Relaxed surfaces of ZnSiGaAlAs4 (I-4)

Miller indices refer to the conventional cell with roughly a = 5.6 Å, c = 11.1 Å. A slab's termination, or an adsorbate's site, needn't be the most stable one. Unless it was free, the lattice is the bulk crystal's, which may come from another functional.

A (110) slab (3 Al, 12 As, 3 Ga, 3 Si and 3 Zn atoms), relaxed in r2SCAN with the first 8 atoms held:
24
Lattice="6.8468 0 0 -2.1983 6.4843 0 0 0 23.971" pbc="T T F"
Zn 0 0 10.959
As 0.092 2.46 10.96
Si 2.324 3.242 10.959
As 2.348 5.608 10.959
As 3.429 2.451 12.896
Al 3.423 0 12.954
Ga -1.099 3.242 12.954
As -1.094 5.692 13.012
As -0.12 2.413 6.761
As 2.307 5.823 6.768
Zn 1.998 3.477 7.41
Si 6.51 0.236 7.453
Al -1.073 3.197 8.897
As -1.065 5.66 8.889
Ga 1.255 6.48 8.914
As 3.447 2.441 9.048
As 0.07 2.37 14.947
As 2.42 5.654 14.945
Si 4.641 6.483 14.971
Zn 2.423 3.17 15.081
Ga 3.172 0.328 16.505
Al 5.352 3.388 16.49
As -1.219 5.786 16.995
As 3.298 2.538 17.343

A (100) slab (4 Al, 16 As, 4 Ga, 4 Si and 4 Zn atoms), relaxed in r2SCAN:
32
Lattice="5.6416 0 0 0 11.1292 0 0 0 25.3051" pbc="T T F"
As 1.043 8.982 6.849
As 4.955 7.154 7.034
Al 2.901 8.189 8.318
Zn 0.411 10.568 8.538
Si 0.223 5.652 8.655
Ga 2.048 3.754 8.761
As 1.397 1.425 9.71
As 4.283 4.243 9.733
As 4.122 9.788 9.813
As 1.591 6.946 10.012
Si 2.779 0.073 11.161
Al 5.566 2.743 11.218
Ga 0.028 8.405 11.206
Zn 2.943 5.519 11.4
As 4.094 1.391 12.586
As 1.482 9.787 12.599
As 1.339 4.222 12.706
As 4.369 6.956 12.72
Zn 5.52 11.083 13.905
Ga 2.793 2.841 14.099
Si 0.042 5.637 14.144
Al 2.896 8.308 14.087
As 1.23 1.381 15.294
As 4.34 4.223 15.492
As 1.424 6.99 15.595
As 4.179 9.808 15.572
Ga 0.773 9.319 16.544
Si 2.598 0.087 16.65
Zn 2.409 5.003 16.767
Al 5.561 2.625 16.987
As 3.508 1.59 18.271
As 1.778 3.417 18.457

A (102) slab (6 Al, 24 As, 6 Ga, 6 Si and 6 Zn atoms), relaxed in r2SCAN with the first 16 atoms held:
48
Lattice="5.6416 0 0 0 15.8482 0 0 0 23.9478" pbc="T T F"
As 4.19 13.819 10.932
As 4.272 1.979 10.978
Si 0 3.908 10.983
As 4.272 5.837 10.989
Ga 0 7.87 10.983
As 4.19 9.844 11.035
Zn 0 11.832 10.983
Al 0 15.794 10.983
As 1.369 3.887 12.913
Zn 2.821 1.899 12.964
Al 2.821 5.861 12.964
As 1.451 7.894 12.959
Si 2.821 9.824 12.964
As 1.451 11.753 12.97
Ga 2.821 13.786 12.964
As 1.37 15.76 13.016
As 4.006 2.019 6.704
As 4.157 6.034 6.752
As 4.182 9.808 6.873
As 3.977 13.833 6.897
Zn 5.227 0.04 7.409
Al 5.205 3.935 7.454
Si 5.259 7.864 7.531
Ga 5.28 11.909 7.529
Ga 2.911 1.931 8.884
Zn 2.866 5.875 8.94
As 1.419 7.873 8.97
Al 2.836 9.879 8.967
As 1.499 11.914 9.03
Si 2.849 13.871 8.951
As 1.457 15.784 8.986
As 1.398 3.908 9.057
As 4.304 1.808 14.93
As 4.223 9.821 14.887
Ga 5.64 3.839 14.966
As 4.235 5.854 14.978
Zn 0.042 7.851 15.007
As 4.285 13.798 14.959
Si 0.036 15.713 15.002
Al 0.089 11.798 15.061
Al 2.436 1.831 16.428
Si 2.435 5.861 16.421
Ga 2.391 9.797 16.492
Zn 2.403 13.699 16.517
As 1.337 3.93 17.079
As 1.15 15.746 17.058
As 1.338 7.702 17.191
As 1.2 11.714 17.232

A (211) slab (5 Al, 20 As, 5 Ga, 5 Si and 5 Zn atoms), relaxed in r2SCAN with the first 14 atoms held:
40
Lattice="6.8468 0 0 -0.126 10.5127 0 0 0 25.8746" pbc="T T F"
As 2.222 2.297 10.994
Al 3.297 8.242 11.276
As 0.978 8.997 11.523
Si 2.198 4.486 11.891
As -0.034 5.21 12.188
Ga 1.099 0.729 12.506
As 5.627 1.439 12.86
Zn 6.721 7.485 13.121
As 4.421 8.296 13.454
Al 5.622 3.729 13.737
As 3.302 4.483 13.984
Si 4.397 10.485 14.352
As 2.29 0.696 14.648
Ga 3.297 6.728 14.967
As 2.16 3.72 7.107
As 0.862 10.436 7.737
Si 3.912 2.493 7.805
Ga 3.33 0.136 8.126
As 6.613 6.874 8.255
Zn 1.876 5.724 8.493
Al 1.07 2.182 8.744
As 5.677 3.095 9.132
Si 0.012 8.933 9.363
As 4.61 9.675 9.785
Ga 5.702 5.406 9.984
As 3.332 5.956 10.415
Zn 4.547 1.483 10.695
As 0.994 7.485 15.192
Zn 2.304 2.94 15.691
As -0.02 3.82 15.934
Al 1.023 9.652 16.318
As 5.607 0.046 16.477
Si 0.007 6.071 16.756
Ga 5.182 2.434 17.046
As 4.628 6.759 17.08
Zn 3.919 9.039 17.602
Al 3.066 5.219 18.042
As 3.107 2.825 18.083
As 1.758 9.025 18.602
As 1.153 6.567 18.791
